Relaxed structures: Fm-3m MgO(100) on Cmce Ba2PdF6(100)

9 cells of MgO(100) on 2 of Ba2PdF6(100), with [01-1] along [01-1]; the film is strained by −2.2% and −2.2% in the plane and +1.5% along its normal. The learned potential PET-MAD placed the film on the substrate, for up to three pairs of terminations. DFT then relaxed up to 6 Å on each side of the interface, with the rest of the substrate held and the rest of the film rigid, and the same atoms of each slab alone.

The interface (24 Ba, 72 F, 81 Mg, 81 O and 12 Pd atoms), relaxed in r2SCAN+rVV10:
270
Lattice="6.1398 6.141 0 -6.1398 6.141 0 0 0 57.6" pbc="T T F"
F -1.484 4.646 6.7
F -4.645 7.627 6.696
F 1.495 7.627 6.696
F -1.484 10.786 6.7
Ba 0.006 3.067 7.919
Ba -3.067 6.137 7.918
Ba 3.072 6.137 7.918
Ba 0.006 9.208 7.919
F -1 1 9.264
F -2.068 4.059 9.328
F -5.137 5.144 9.259
F 1.003 5.144 9.259
F -1 7.141 9.264
F -4.054 8.219 9.322
F 2.085 8.219 9.322
F -2.068 10.2 9.328
Pd -3.066 3.067 10.703
Pd -6.138 6.141 10.673
Pd 0.001 6.141 10.673
Pd -3.066 9.209 10.703
F 2.084 2.089 12.088
F -2.084 4.052 12.088
F -5.154 5.159 12.088
F 0.986 5.159 12.088
F -0.986 7.123 12.088
F 5.154 7.123 12.088
F 2.084 8.23 12.088
F -2.084 10.193 12.088
Ba 0 3.071 13.418
Ba -3.07 6.141 13.418
Ba 3.07 6.141 13.418
Ba 0 9.211 13.418
F -1.535 1.568 14.947
F -1.535 4.639 14.947
F 1.535 4.573 14.947
F 4.605 4.639 14.947
F -4.605 7.643 14.947
F 1.535 7.643 14.947
F -1.535 7.709 14.947
F 1.535 10.714 14.947
Ba 0 0 16.476
Ba -3.07 3.07 16.476
Ba 3.07 3.07 16.476
Ba 0 6.141 16.476
F 0.986 2.089 17.806
F -0.986 4.052 17.806
F -4.056 5.159 17.806
F 2.084 5.159 17.806
F -2.084 7.123 17.806
F 4.056 7.123 17.806
F 0.986 8.23 17.806
F -0.986 10.193 17.806
Pd 0 3.071 19.209
Pd -3.07 6.141 19.209
Pd 3.07 6.141 19.209
Pd 0 9.211 19.209
F 0.986 2.089 20.613
F -0.986 4.052 20.613
F -4.056 5.159 20.613
F 2.084 5.159 20.613
F -2.084 7.123 20.613
F 4.056 7.123 20.613
F 0.986 8.23 20.613
F -0.986 10.193 20.613
Ba 0 0 21.943
Ba -3.07 3.07 21.943
Ba 3.07 3.07 21.943
Ba 0 6.141 21.943
F -1.535 1.568 23.472
F -1.535 4.639 23.472
F 1.535 4.573 23.472
F 4.605 4.639 23.472
F -4.605 7.643 23.472
F 1.535 7.643 23.472
F -1.535 7.709 23.472
F 1.535 10.714 23.472
Ba 0 3.071 25.001
Ba -3.07 6.141 25.001
Ba 3.07 6.141 25.001
Ba 0 9.211 25.001
F -2.201 3.965 26.241
F -0.825 6.991 26.221
F -2.034 10.214 26.224
F -4.011 8.255 26.299
F 1.059 5.015 26.449
F -5.255 5.32 26.398
F 5.049 7.202 26.536
F 2.009 8.155 26.46
Pd 3.059 3.224 27.656
Pd 0.116 6.162 27.745
Pd 3.104 9.168 27.771
Pd -0.033 0.093 27.9
F -0.798 7.448 28.941
F 1.963 2.376 29.045
F -1.946 4.064 29.036
F 4.045 4.334 28.951
F -5.036 5.282 29.227
F 0.995 5.213 29.265
F 2.298 8.251 29.33
F 5.164 7.099 29.468
Ba -2.841 6.437 30.165
Ba 0.103 9.376 30.538
Ba 0.004 3.141 30.638
Ba 2.987 6.063 30.72
F 0.747 7.201 31.527
F -1.47 5.022 31.609
F -4.338 7.688 31.627
F -2.096 9.901 31.555
Mg 0.333 7.458 33.548
O 0.327 9.58 33.466
Mg -1.708 5.436 33.604
Mg -3.826 7.538 33.608
O -1.742 7.509 33.642
Mg -1.796 9.575 33.567
O -3.797 5.452 33.686
O 4.381 5.511 33.73
O 0.261 1.389 33.834
O -1.722 3.378 33.804
O 2.313 3.448 33.835
O 0.341 5.431 33.836
O 2.399 7.497 33.757
Mg 2.371 9.558 33.818
Mg 0.305 11.626 33.815
Mg 4.407 7.52 33.938
Mg 0.31 3.423 33.994
Mg 2.341 5.454 33.973
Mg -1.734 7.517 35.803
Mg 2.382 3.397 35.936
Mg -3.763 5.489 35.878
O -1.742 5.473 35.912
Mg 0.286 5.498 35.936
Mg 4.413 5.451 35.948
O -3.778 7.51 35.914
O 0.311 7.534 35.893
Mg 2.337 7.526 35.946
Mg 0.293 9.545 35.925
O -1.72 9.566 35.885
O 2.338 9.569 35.898
O 0.313 11.589 35.897
Mg 0.329 1.366 35.955
Mg -1.746 3.442 35.954
O 0.308 3.423 35.995
O 2.365 5.475 35.977
O 4.397 7.512 35.974
O 0.316 1.37 38.064
O -1.742 3.429 38.064
Mg 0.315 3.428 38.071
O 2.366 3.422 38.064
O -3.784 5.469 38.053
Mg -1.739 5.486 38.051
O 0.31 5.479 38.064
Mg 2.358 5.471 38.07
O 4.412 5.465 38.063
Mg -3.767 7.514 38.051
O -1.731 7.522 38.057
Mg 0.301 7.521 38.058
O 2.353 7.526 38.063
Mg 4.404 7.519 38.07
Mg -1.732 9.554 38.059
O 0.312 9.567 38.055
Mg 2.354 9.573 38.067
Mg 0.319 11.608 38.067
Mg 0.312 1.378 40.192
Mg -1.734 3.425 40.192
O 0.313 3.425 40.192
Mg 2.359 3.425 40.192
Mg -3.781 5.472 40.192
O -1.734 5.472 40.192
Mg 0.313 5.472 40.192
O 2.359 5.472 40.192
Mg 4.406 5.472 40.192
O -3.781 7.519 40.192
Mg -1.734 7.519 40.192
O 0.312 7.519 40.192
Mg 2.359 7.519 40.192
O 4.406 7.519 40.192
O -1.734 9.566 40.192
Mg 0.312 9.566 40.192
O 2.359 9.566 40.192
O 0.312 11.613 40.192
O 0.312 1.378 42.315
O -1.734 3.425 42.315
Mg 0.313 3.425 42.315
O 2.359 3.425 42.315
O -3.781 5.472 42.315
Mg -1.734 5.472 42.315
O 0.313 5.472 42.315
Mg 2.359 5.472 42.315
O 4.406 5.472 42.315
Mg -3.781 7.519 42.315
O -1.734 7.519 42.315
Mg 0.312 7.519 42.315
O 2.359 7.519 42.315
Mg 4.406 7.519 42.315
Mg -1.734 9.566 42.315
O 0.312 9.566 42.315
Mg 2.359 9.566 42.315
Mg 0.312 11.613 42.315
Mg 0.312 1.378 44.438
Mg -1.734 3.425 44.438
O 0.313 3.425 44.438
Mg 2.359 3.425 44.438
Mg -3.781 5.472 44.438
O -1.734 5.472 44.438
Mg 0.313 5.472 44.438
O 2.359 5.472 44.438
Mg 4.406 5.472 44.438
O -3.781 7.519 44.438
Mg -1.734 7.519 44.438
O 0.312 7.519 44.438
Mg 2.359 7.519 44.438
O 4.406 7.519 44.438
O -1.734 9.566 44.438
Mg 0.312 9.566 44.438
O 2.359 9.566 44.438
O 0.312 11.613 44.438
O 0.311 1.377 46.545
O -1.735 3.424 46.545
O 2.358 3.424 46.545
O -3.782 5.471 46.545
O 0.311 5.471 46.545
O 4.404 5.471 46.545
O -1.735 7.518 46.545
O 2.358 7.518 46.545
O 0.311 9.565 46.545
Mg 0.312 3.424 46.565
Mg -1.735 5.471 46.565
Mg 2.358 5.471 46.565
Mg -3.781 7.518 46.565
Mg 0.312 7.518 46.565
Mg 4.405 7.518 46.565
Mg -1.735 9.565 46.565
Mg 2.358 9.565 46.565
Mg 0.312 11.612 46.565
Mg 0.311 1.376 48.684
Mg -1.736 3.423 48.684
O 0.311 3.423 48.664
Mg 2.358 3.423 48.684
Mg -3.782 5.47 48.684
O -1.736 5.47 48.664
Mg 0.311 5.47 48.684
O 2.357 5.47 48.664
Mg 4.404 5.47 48.684
O -3.783 7.517 48.664
Mg -1.736 7.517 48.684
O 0.311 7.517 48.664
Mg 2.358 7.517 48.684
O 4.404 7.517 48.664
O -1.736 9.564 48.664
Mg 0.311 9.564 48.684
O 2.357 9.564 48.664
O 0.311 11.611 48.664
O 0.311 1.375 50.811
O -1.735 3.422 50.811
Mg 0.311 3.422 50.799
O 2.358 3.422 50.811
O -3.782 5.469 50.811
Mg -1.735 5.469 50.799
O 0.311 5.469 50.811
Mg 2.358 5.469 50.799
O 4.404 5.469 50.811
Mg -3.782 7.516 50.799
O -1.735 7.516 50.811
Mg 0.311 7.516 50.799
O 2.358 7.516 50.811
Mg 4.404 7.516 50.799
Mg -1.735 9.563 50.799
O 0.311 9.563 50.811
Mg 2.358 9.563 50.799
Mg 0.311 11.61 50.799

The strained slab of Fm-3m MgO(100) alone (81 Mg and 81 O atoms), relaxed in r2SCAN+rVV10:
162
Lattice="6.1398 6.141 0 -6.1398 6.141 0 0 0 30.24" pbc="T T F"
O 0.346 1.421 6.586
O -1.7 3.468 6.586
Mg 0.346 3.468 6.624
O 2.393 3.468 6.586
O -3.747 5.515 6.586
Mg -1.7 5.515 6.624
O 0.346 5.515 6.586
Mg 2.393 5.515 6.624
O 4.44 5.515 6.586
Mg -3.747 7.562 6.624
O -1.7 7.562 6.586
Mg 0.346 7.562 6.624
O 2.393 7.562 6.586
Mg 4.44 7.562 6.624
Mg -1.7 9.609 6.624
O 0.346 9.609 6.586
Mg 2.393 9.609 6.624
Mg 0.346 11.656 6.624
Mg 0.346 1.421 8.735
Mg -1.7 3.468 8.735
O 0.346 3.468 8.741
Mg 2.393 3.468 8.735
Mg -3.747 5.515 8.735
O -1.7 5.515 8.741
Mg 0.346 5.515 8.735
O 2.393 5.515 8.741
Mg 4.44 5.515 8.735
O -3.747 7.562 8.741
Mg -1.7 7.562 8.735
O 0.346 7.562 8.741
Mg 2.393 7.562 8.735
O 4.44 7.562 8.741
O -1.7 9.609 8.741
Mg 0.346 9.609 8.735
O 2.393 9.609 8.741
O 0.346 11.656 8.741
O 0.347 1.421 10.868
O -1.7 3.468 10.868
Mg 0.346 3.468 10.868
O 2.393 3.468 10.868
O -3.747 5.515 10.868
Mg -1.7 5.515 10.868
O 0.347 5.515 10.868
Mg 2.393 5.515 10.868
O 4.44 5.515 10.868
Mg -3.747 7.562 10.868
O -1.7 7.562 10.868
Mg 0.347 7.562 10.868
O 2.393 7.562 10.868
Mg 4.44 7.562 10.868
Mg -1.7 9.609 10.868
O 0.346 9.609 10.868
Mg 2.393 9.609 10.868
Mg 0.347 11.656 10.868
Mg 0.347 1.421 12.997
Mg -1.7 3.468 12.997
O 0.347 3.468 12.997
Mg 2.393 3.468 12.997
Mg -3.747 5.515 12.997
O -1.7 5.515 12.997
Mg 0.347 5.515 12.997
O 2.393 5.515 12.997
Mg 4.44 5.515 12.997
O -3.747 7.562 12.997
Mg -1.7 7.562 12.997
O 0.347 7.562 12.997
Mg 2.393 7.562 12.997
O 4.44 7.562 12.997
O -1.7 9.609 12.997
Mg 0.347 9.609 12.997
O 2.393 9.609 12.997
O 0.347 11.656 12.997
O 0.347 1.421 15.12
O -1.7 3.468 15.12
Mg 0.347 3.468 15.12
O 2.393 3.468 15.12
O -3.747 5.515 15.12
Mg -1.7 5.515 15.12
O 0.347 5.515 15.12
Mg 2.393 5.515 15.12
O 4.44 5.515 15.12
Mg -3.747 7.562 15.12
O -1.7 7.562 15.12
Mg 0.347 7.562 15.12
O 2.393 7.562 15.12
Mg 4.44 7.562 15.12
Mg -1.7 9.609 15.12
O 0.347 9.609 15.12
Mg 2.393 9.609 15.12
Mg 0.347 11.656 15.12
Mg 0.347 1.421 17.243
Mg -1.7 3.468 17.243
O 0.347 3.468 17.243
Mg 2.393 3.468 17.243
Mg -3.747 5.515 17.243
O -1.7 5.515 17.243
Mg 0.347 5.515 17.243
O 2.393 5.515 17.243
Mg 4.44 5.515 17.243
O -3.747 7.562 17.243
Mg -1.7 7.562 17.243
O 0.347 7.562 17.243
Mg 2.393 7.562 17.243
O 4.44 7.562 17.243
O -1.7 9.609 17.243
Mg 0.347 9.609 17.243
O 2.393 9.609 17.243
O 0.347 11.656 17.243
O 0.346 1.42 19.35
O -1.701 3.467 19.35
Mg 0.346 3.467 19.37
O 2.392 3.467 19.35
O -3.748 5.514 19.35
Mg -1.701 5.514 19.37
O 0.345 5.514 19.35
Mg 2.392 5.514 19.37
O 4.439 5.514 19.35
Mg -3.747 7.561 19.37
O -1.701 7.561 19.35
Mg 0.346 7.561 19.37
O 2.392 7.561 19.35
Mg 4.439 7.561 19.37
Mg -1.701 9.608 19.37
O 0.345 9.608 19.35
Mg 2.392 9.608 19.37
Mg 0.346 11.655 19.37
Mg 0.345 1.419 21.489
Mg -1.701 3.466 21.489
O 0.345 3.466 21.469
Mg 2.392 3.466 21.489
Mg -3.748 5.513 21.489
O -1.702 5.513 21.469
Mg 0.345 5.513 21.489
O 2.391 5.513 21.469
Mg 4.438 5.513 21.489
O -3.748 7.56 21.469
Mg -1.701 7.56 21.489
O 0.345 7.56 21.469
Mg 2.392 7.56 21.489
O 4.438 7.56 21.469
O -1.702 9.607 21.469
Mg 0.345 9.607 21.489
O 2.391 9.607 21.469
O 0.345 11.654 21.469
O 0.345 1.418 23.615
O -1.701 3.465 23.615
Mg 0.345 3.465 23.604
O 2.392 3.465 23.615
O -3.748 5.512 23.615
Mg -1.701 5.512 23.604
O 0.345 5.512 23.615
Mg 2.392 5.512 23.604
O 4.439 5.512 23.615
Mg -3.748 7.559 23.604
O -1.701 7.559 23.615
Mg 0.345 7.559 23.604
O 2.392 7.559 23.615
Mg 4.439 7.559 23.604
Mg -1.701 9.606 23.604
O 0.345 9.606 23.615
Mg 2.392 9.606 23.604
Mg 0.345 11.653 23.604
